Relaxed structures from a DFT study of these cases:
- Cl in place of one Al atom 2.1 Å below the Al/Ni-terminated NiAl(110) surface
- Cl in place of one Al atom 4.2 Å below the Al/Ni-terminated NiAl(110) surface

They can include metastable forms, forms that only their symmetry keeps from distorting, and reference structures, such as a clean host or a free molecule. Many lattices were held, and may come from another functional. Learned potentials proposed many of the starting structures, and made any amorphous part.

A slab (35 Al, 1 Cl and 36 Ni atoms), relaxed in rev-vdW-DF2 with the first 24 atoms held:
72
Lattice="8.6358 0 0 -2.8786 8.1419 0 0 0 23.7" pbc="T T F"
Ni 0 0 5.5
Al 6.237 0.678 5.5
Ni 3.838 1.357 5.5
Al 1.439 2.035 5.5
Ni -0.96 2.714 5.5
Al 5.277 3.392 5.5
Ni 2.879 4.071 5.5
Al 0.48 4.75 5.5
Ni -1.919 5.428 5.5
Al 4.318 6.106 5.5
Ni 1.919 6.785 5.5
Al -0.48 7.463 5.5
Al 4.318 0 7.535
Ni 1.919 0.678 7.535
Al -0.48 1.357 7.535
Ni 5.757 2.035 7.535
Al 3.358 2.714 7.535
Ni 0.959 3.392 7.535
Al -1.439 4.071 7.535
Ni 4.798 4.75 7.535
Al 2.399 5.428 7.535
Ni 0 6.106 7.535
Al -2.399 6.785 7.535
Ni 3.838 7.463 7.535
Al 6.239 0.674 9.57
Ni 3.844 1.356 9.568
Al 1.438 2.038 9.564
Ni 7.669 2.715 9.566
Al 5.272 3.394 9.568
Ni 2.871 4.072 9.566
Al 0.477 4.752 9.564
Ni 6.712 5.427 9.561
Al 4.315 6.107 9.568
Ni 1.922 6.785 9.563
Al -0.476 7.458 9.568
Ni -2.87 8.141 9.56
Ni 1.919 0.673 11.583
Al 8.155 1.342 11.591
Ni 5.745 2.03 11.601
Al 3.349 2.73 11.602
Ni 0.947 3.404 11.596
Al 7.184 4.079 11.596
Ni 4.784 4.762 11.606
Al 2.393 5.428 11.61
Ni -0.007 6.092 11.613
Al 6.23 6.785 11.602
Ni 3.838 7.447 11.619
Al 1.444 8.123 11.604
Al 6.232 0.681 13.627
Ni 3.832 1.362 13.584
Al 1.442 2.031 13.593
Ni -0.953 2.713 13.567
Al 5.28 3.394 13.624
Ni 6.706 5.445 13.636
Al -0.466 7.477 13.602
Ni 2.876 4.089 13.653
Al 0.503 4.753 13.66
Al 4.301 6.097 13.684
Ni 1.925 6.761 13.664
Ni 5.757 8.123 13.652
Ni 1.942 0.702 15.544
Ni 1.003 3.321 15.526
Ni -0.014 6.172 15.53
Ni 5.782 2.045 15.558
Ni 4.895 4.659 15.586
Ni 3.841 7.591 15.587
Al 4.327 0.015 15.725
Al -0.45 1.405 15.726
Al 3.386 2.719 15.727
Al -1.369 4.06 15.704
Al -2.303 6.824 15.759
Cl 4.668 6.229 17.348

A slab (35 Al, 1 Cl and 36 Ni atoms), relaxed in rev-vdW-DF2 with the first 24 atoms held:
72
Lattice="8.6358 0 0 -2.8786 8.1419 0 0 0 23.7" pbc="T T F"
Ni 0 0 5.5
Al 6.237 0.678 5.5
Ni 3.838 1.357 5.5
Al 1.439 2.035 5.5
Ni -0.96 2.714 5.5
Al 5.277 3.392 5.5
Ni 2.879 4.071 5.5
Al 0.48 4.75 5.5
Ni -1.919 5.428 5.5
Al 4.318 6.106 5.5
Ni 1.919 6.785 5.5
Al -0.48 7.463 5.5
Al 4.318 0 7.535
Ni 1.919 0.678 7.535
Al -0.48 1.357 7.535
Ni 5.757 2.035 7.535
Al 3.358 2.714 7.535
Ni 0.959 3.392 7.535
Al -1.439 4.071 7.535
Ni 4.798 4.75 7.535
Al 2.399 5.428 7.535
Ni 0 6.106 7.535
Al -2.399 6.785 7.535
Ni 3.838 7.463 7.535
Al 6.239 0.678 9.571
Ni 3.841 1.358 9.573
Al 1.438 2.038 9.562
Ni -0.963 2.725 9.563
Al 5.274 3.397 9.567
Ni 2.876 4.075 9.57
Al 0.482 4.756 9.567
Ni -1.915 5.429 9.563
Al 4.32 6.104 9.565
Ni 1.933 6.784 9.566
Al -0.47 7.458 9.569
Ni -2.872 8.133 9.555
Ni 1.93 0.678 11.579
Al 8.152 1.35 11.569
Ni 5.74 2.045 11.596
Al 3.352 2.727 11.607
Ni 0.944 3.405 11.596
Al 7.187 4.079 11.606
Ni 4.781 4.759 11.608
Al 2.392 5.429 11.622
Ni 0.002 6.096 11.622
Al 6.238 6.778 11.6
Ni 3.846 7.437 11.604
Al 1.445 8.129 11.615
Ni 8.631 0.004 13.592
Al 6.237 0.671 13.588
Ni 3.848 1.381 13.626
Al 1.431 2.019 13.587
Ni 7.667 2.691 13.574
Al 5.274 3.402 13.638
Ni 6.685 5.43 13.648
Al -0.482 7.479 13.611
Ni 2.87 4.057 13.656
Al 0.501 4.756 13.677
Al 4.286 6.089 13.686
Ni 1.921 6.773 13.682
Ni 5.803 1.989 15.512
Ni 0.962 3.267 15.507
Ni -0.038 6.2 15.54
Ni 3.86 7.57 15.534
Ni 1.951 0.713 15.554
Ni 4.974 4.772 15.609
Al -1.35 4.06 15.697
Al -2.362 6.851 15.738
Al 4.334 0.006 15.757
Al -0.456 1.353 15.777
Al 3.356 2.733 15.771
Cl 3.815 4.198 17.474

A slab (35 Al, 1 Cl and 36 Ni atoms), relaxed in rev-vdW-DF2 with the first 24 atoms held:
72
Lattice="8.6358 0 0 -2.8786 8.1419 0 0 0 23.7" pbc="T T F"
Ni 0 0 5.5
Al 6.237 0.678 5.5
Ni 3.838 1.357 5.5
Al 1.439 2.035 5.5
Ni -0.96 2.714 5.5
Al 5.277 3.392 5.5
Ni 2.879 4.071 5.5
Al 0.48 4.75 5.5
Ni -1.919 5.428 5.5
Al 4.318 6.106 5.5
Ni 1.919 6.785 5.5
Al -0.48 7.463 5.5
Al 4.318 0 7.535
Ni 1.919 0.678 7.535
Al -0.48 1.357 7.535
Ni 5.757 2.035 7.535
Al 3.358 2.714 7.535
Ni 0.959 3.392 7.535
Al -1.439 4.071 7.535
Ni 4.798 4.75 7.535
Al 2.399 5.428 7.535
Ni 0 6.106 7.535
Al -2.399 6.785 7.535
Ni 3.838 7.463 7.535
Al 6.233 0.678 9.544
Al 4.318 6.104 9.544
Ni 0.005 0.003 9.563
Ni 3.828 1.361 9.577
Al 1.444 2.039 9.579
Ni -0.954 2.709 9.556
Al 5.276 3.392 9.569
Ni 2.874 4.063 9.572
Al 0.48 4.748 9.573
Ni -1.914 5.435 9.561
Ni 1.916 6.783 9.568
Al -0.478 7.464 9.576
Ni 5.78 1.989 11.534
Ni 4.787 4.8 11.532
Ni 3.833 7.46 11.542
Al 4.308 0.005 11.614
Ni 1.914 0.691 11.605
Al -0.474 1.354 11.604
Ni 0.958 3.394 11.611
Al 7.176 4.064 11.596
Al 2.396 5.417 11.611
Ni 0.009 6.093 11.618
Al -2.395 6.79 11.607
Al 3.407 2.731 11.674
Ni 8.633 0.003 13.643
Al 6.226 0.625 13.583
Ni -0.904 2.65 13.633
Ni -1.923 5.506 13.649
Al 4.276 6.138 13.582
Ni 1.88 6.77 13.634
Al -0.494 7.465 13.65
Ni 3.815 1.286 13.693
Al 1.457 2.035 13.656
Ni 2.808 4.111 13.681
Al 0.449 4.739 13.666
Cl 5.609 3.504 14.189
Ni 1.92 0.664 15.605
Ni 5.8 1.816 15.62
Ni 0.935 3.389 15.608
Ni 4.703 4.944 15.616
Ni -0.027 6.105 15.605
Ni 3.837 7.462 15.569
Al -0.441 1.339 15.826
Al 3.286 2.697 15.82
Al 2.345 5.444 15.813
Al -2.389 6.825 15.834
Al 1.41 8.087 15.825
Al -1.34 4.106 16.1

A slab (35 Al, 1 Cl and 36 Ni atoms), relaxed in rev-vdW-DF2 with the first 24 atoms held:
72
Lattice="8.6358 0 0 -2.8786 8.1419 0 0 0 23.7" pbc="T T F"
Ni 0 0 5.5
Al 6.237 0.678 5.5
Ni 3.838 1.357 5.5
Al 1.439 2.035 5.5
Ni -0.96 2.714 5.5
Al 5.277 3.392 5.5
Ni 2.879 4.071 5.5
Al 0.48 4.75 5.5
Ni -1.919 5.428 5.5
Al 4.318 6.106 5.5
Ni 1.919 6.785 5.5
Al -0.48 7.463 5.5
Al 4.318 0 7.535
Ni 1.919 0.678 7.535
Al -0.48 1.357 7.535
Ni 5.757 2.035 7.535
Al 3.358 2.714 7.535
Ni 0.959 3.392 7.535
Al -1.439 4.071 7.535
Ni 4.798 4.75 7.535
Al 2.399 5.428 7.535
Ni 0 6.106 7.535
Al -2.399 6.785 7.535
Ni 3.838 7.463 7.535
Ni 3.857 1.31 9.5
Ni 2.866 4.119 9.499
Ni 0.003 0.005 9.564
Al 6.244 0.673 9.576
Al 1.456 2.042 9.594
Ni -0.959 2.712 9.574
Al 5.283 3.393 9.558
Al 0.478 4.748 9.577
Ni -1.917 5.426 9.573
Al 4.32 6.115 9.576
Ni 1.917 6.784 9.554
Al -0.481 7.462 9.577
Ni 1.886 0.602 11.633
Al -0.456 1.347 11.618
Ni 5.861 1.985 11.622
Ni 0.874 3.428 11.632
Al 7.183 4.075 11.619
Ni 4.837 4.844 11.624
Al 2.378 5.447 11.605
Ni -0.012 6.103 11.632
Al 6.234 6.792 11.616
Ni 3.831 7.462 11.639
Al 1.441 8.113 11.605
Cl 3.536 2.77 11.891
Ni 7.669 2.71 13.643
Ni 1.915 6.783 13.644
Al 6.25 0.668 13.69
Ni 3.855 1.278 13.748
Al 1.401 2.02 13.7
Ni 2.839 4.139 13.745
Al 0.461 4.752 13.683
Ni 6.706 5.437 13.653
Al 4.314 6.115 13.693
Al -0.484 7.453 13.686
Ni 5.759 8.129 13.66
Al 5.332 3.414 13.753
Ni 1.914 0.677 15.623
Ni 5.757 2.017 15.632
Ni 0.944 3.389 15.617
Ni 4.783 4.758 15.636
Ni -0.012 6.098 15.615
Ni 3.836 7.464 15.624
Al 8.15 1.35 15.827
Al 3.352 2.713 15.825
Al 7.193 4.071 15.84
Al 2.38 5.434 15.825
Al 6.232 6.785 15.823
Al 1.436 8.123 15.826
